Relaxed structures: P63/mcm Ta5N6(0001) on R-3m Sb2Te3(0001)

3 cells of Ta5N6(0001) on 4 of Sb2Te3(0001), with [01-10] along [1-210]; the film is strained by −4.5% and −4.5% in the plane and +3.4% along its normal. The learned potential PET-MAD placed the film on the substrate, for up to three pairs of terminations. DFT then relaxed up to 6 Å on each side of the interface, with the rest of the substrate held and the rest of the film rigid, and the same atoms of each slab alone.

The interface (54 N, 24 Sb, 45 Ta and 36 Te atoms), relaxed in r2SCAN+rVV10:
159
Lattice="8.5641 0 0 -4.2821 7.4168 0 0 0 60.48" pbc="T T F"
Te 0.005 0 7.248
Te 4.287 0 7.248
Te -2.136 3.709 7.248
Te 2.146 3.709 7.248
Sb 2.145 1.239 8.939
Sb 6.427 1.239 8.939
Sb 0.004 4.948 8.939
Sb 4.286 4.948 8.939
Te 0.002 2.474 10.911
Te 4.284 2.474 10.911
Te -2.139 6.183 10.911
Te 2.143 6.183 10.911
Sb 0 0 12.879
Sb 4.282 0 12.879
Sb -2.141 3.708 12.879
Sb 2.141 3.708 12.879
Te 2.141 1.236 14.58
Te 6.423 1.236 14.58
Te 0 4.944 14.58
Te 4.282 4.944 14.58
Te 0 2.472 17.609
Te 4.282 2.472 17.609
Te -2.141 6.181 17.609
Te 2.141 6.181 17.609
Sb 0 0 19.31
Sb 4.282 0 19.31
Sb -2.141 3.708 19.31
Sb 2.141 3.708 19.31
Te 2.141 1.236 21.284
Te 6.423 1.236 21.284
Te 0 4.944 21.284
Te 4.282 4.944 21.284
Sb 0 2.472 23.258
Sb 4.282 2.472 23.258
Sb -2.141 6.181 23.258
Sb 2.141 6.181 23.258
Te 0 0 24.959
Te 4.282 0 24.959
Te -2.141 3.708 24.959
Te 2.141 3.708 24.959
Te 2.141 1.236 27.988
Te 6.423 1.236 27.988
Te 0 4.944 27.988
Te 4.282 4.944 27.988
Sb 0 2.472 29.689
Sb 4.282 2.472 29.689
Sb -2.141 6.181 29.689
Sb 2.141 6.181 29.689
Te 4.305 0.073 31.65
Te 2.131 3.766 31.645
Te -2.16 3.761 31.715
Te 0.034 0.017 31.804
Sb 0.04 5.022 33.427
Sb 2.153 1.252 33.556
Sb 6.233 1.19 33.718
Sb 4.408 4.82 33.654
Te 0.038 2.513 35.134
Te -2.275 6.002 35.446
Te 2.106 6.139 35.369
Te 4.324 2.015 35.846
Ta 0.784 2.286 37.798
Ta 5.09 4.722 37.759
Ta 0.786 7.26 37.755
N 3.656 0.611 38.822
N 6.463 0.629 38.778
N 0.799 0.659 38.79
N -0.62 3.079 38.796
N 2.195 3.099 38.791
N 5.088 3.128 38.833
N 3.683 5.538 38.768
N -2.104 5.552 38.804
N 0.794 5.607 38.786
Ta 2.258 6.387 40.139
Ta -0.666 1.421 40.163
Ta 2.258 1.446 40.163
Ta 5.059 1.492 40.171
Ta -2.025 3.917 40.171
Ta 3.619 3.896 40.161
Ta 0.78 3.972 40.16
Ta -3.505 6.434 40.156
Ta -0.661 6.369 40.154
N 0.789 0.642 41.542
N 3.649 0.623 41.548
N 6.497 0.618 41.532
N -0.63 3.096 41.547
N 2.21 3.097 41.536
N -2.069 5.57 41.538
N 0.794 5.592 41.536
N 3.648 5.571 41.538
N 5.07 3.115 41.554
Ta 0.79 2.294 42.802
Ta 6.483 2.271 42.82
Ta 2.203 4.749 42.815
Ta 5.071 4.768 42.801
Ta -2.08 7.218 42.82
Ta 0.794 7.239 42.799
N -0.648 1.47 44.114
N 2.201 1.458 44.112
N 5.07 1.456 44.115
N -2.081 3.93 44.112
N 0.788 3.928 44.115
N 3.634 3.942 44.114
N -3.494 6.4 44.115
N -0.648 6.415 44.114
N 2.201 6.402 44.112
Ta 0.755 0.624 45.474
Ta 6.516 0.62 45.476
Ta 3.635 0.667 45.476
Ta -0.647 3.139 45.476
Ta 2.233 3.093 45.476
Ta 5.037 3.096 45.474
Ta -2.049 5.565 45.476
Ta 0.755 5.568 45.474
Ta 3.635 5.611 45.476
N -0.646 1.47 46.838
N 2.199 1.455 46.837
N 5.072 1.458 46.836
N -2.083 3.927 46.837
N 0.79 3.93 46.836
N 3.636 3.942 46.838
N -3.492 6.402 46.836
N -0.646 6.415 46.838
N 2.199 6.4 46.837
Ta 0.782 2.283 48.177
Ta 6.491 2.281 48.177
Ta 2.209 4.754 48.177
Ta 5.064 4.755 48.177
Ta -2.073 7.226 48.177
Ta 0.782 7.228 48.177
N 0.782 0.644 49.5
N 3.642 0.634 49.499
N 6.485 0.633 49.498
N -0.64 3.107 49.499
N 2.203 3.106 49.498
N 5.064 3.116 49.5
N -2.079 5.578 49.498
N 0.782 5.588 49.5
N 3.642 5.579 49.499
Ta -0.67 1.433 50.851
Ta 2.245 1.455 50.853
Ta 5.051 1.494 50.851
Ta -2.037 3.927 50.853
Ta 3.612 3.905 50.851
Ta 0.769 3.966 50.851
Ta -3.513 6.438 50.851
Ta -0.67 6.377 50.851
Ta 2.245 6.399 50.853
N 3.662 0.613 52.242
N 6.457 0.627 52.242
N 0.788 0.669 52.236
N -0.62 3.086 52.242
N 2.175 3.099 52.242
N 5.07 3.141 52.236
N -2.107 5.572 52.242
N 0.788 5.614 52.236
N 3.662 5.558 52.242
Ta 0.783 2.281 53.207
Ta 5.065 4.754 53.207
Ta 0.783 7.226 53.207

The strained slab of P63/mcm Ta5N6(0001) alone (54 N and 45 Ta atoms), relaxed in r2SCAN+rVV10:
99
Lattice="8.5641 0 0 -4.2821 7.4168 0 0 0 28.8" pbc="T T F"
Ta 0.807 2.322 6.723
Ta 5.089 4.794 6.723
Ta 0.807 7.266 6.723
N 0.815 0.695 7.691
N 3.675 0.655 7.689
N 6.496 0.671 7.689
N -0.607 3.127 7.689
N 2.213 3.143 7.689
N 5.097 3.167 7.691
N -2.068 5.615 7.689
N 0.815 5.64 7.691
N 3.675 5.6 7.689
Ta -0.646 1.467 9.075
Ta 2.276 1.49 9.072
Ta 5.079 1.538 9.077
Ta 3.636 3.939 9.075
Ta -2.006 3.962 9.072
Ta 0.797 4.01 9.077
Ta -0.647 6.412 9.075
Ta 2.276 6.434 9.072
Ta -3.485 6.482 9.077
N 6.51 0.666 10.442
N 2.228 3.138 10.442
N -2.054 5.61 10.442
N 0.812 0.69 10.452
N 3.669 0.664 10.454
N -0.614 3.136 10.454
N 5.094 3.162 10.452
N 0.812 5.634 10.452
N 3.669 5.609 10.454
Ta 0.811 2.34 11.729
Ta 6.499 2.313 11.743
Ta 2.217 4.785 11.743
Ta 5.093 4.812 11.729
Ta -2.065 7.257 11.743
Ta 0.811 7.284 11.729
N -0.633 1.515 13.038
N 2.215 1.503 13.036
N 5.085 1.501 13.039
N -2.067 3.975 13.036
N 0.802 3.973 13.039
N 3.649 3.987 13.038
N -3.48 6.445 13.039
N 2.215 6.447 13.036
N -0.633 6.46 13.038
Ta 0.769 0.669 14.398
Ta 3.65 0.712 14.4
Ta 6.53 0.665 14.399
Ta 2.248 3.138 14.399
Ta 5.051 3.141 14.398
Ta -0.632 3.184 14.4
Ta -2.034 5.61 14.399
Ta 0.769 5.613 14.398
Ta 3.65 5.656 14.4
N -0.631 1.515 15.762
N 2.214 1.5 15.761
N 5.087 1.503 15.76
N -2.068 3.972 15.761
N 0.804 3.975 15.76
N 3.651 3.987 15.762
N -3.478 6.447 15.76
N 2.214 6.445 15.761
N -0.631 6.46 15.762
Ta 0.796 2.328 17.101
Ta 6.506 2.326 17.1
Ta 2.224 4.799 17.1
Ta 5.078 4.8 17.101
Ta -2.059 7.271 17.1
Ta 0.796 7.273 17.101
N 0.796 0.689 18.424
N 3.656 0.679 18.423
N 6.5 0.678 18.422
N -0.626 3.152 18.423
N 2.217 3.151 18.422
N 5.079 3.161 18.424
N -2.065 5.623 18.422
N 0.796 5.633 18.424
N 3.656 5.624 18.423
Ta -0.655 1.478 19.775
Ta 2.259 1.5 19.776
Ta 5.065 1.539 19.775
Ta -2.023 3.972 19.776
Ta 0.783 4.011 19.775
Ta 3.627 3.95 19.775
Ta -0.655 6.422 19.775
Ta 2.259 6.444 19.776
Ta -3.499 6.483 19.775
N 0.803 0.714 21.159
N 3.676 0.658 21.166
N 6.472 0.672 21.166
N -0.606 3.131 21.166
N 2.19 3.144 21.166
N 5.085 3.187 21.159
N -2.092 5.617 21.166
N 3.676 5.603 21.166
N 0.803 5.659 21.159
Ta 0.797 2.326 22.13
Ta 5.079 4.799 22.13
Ta 0.797 7.271 22.13
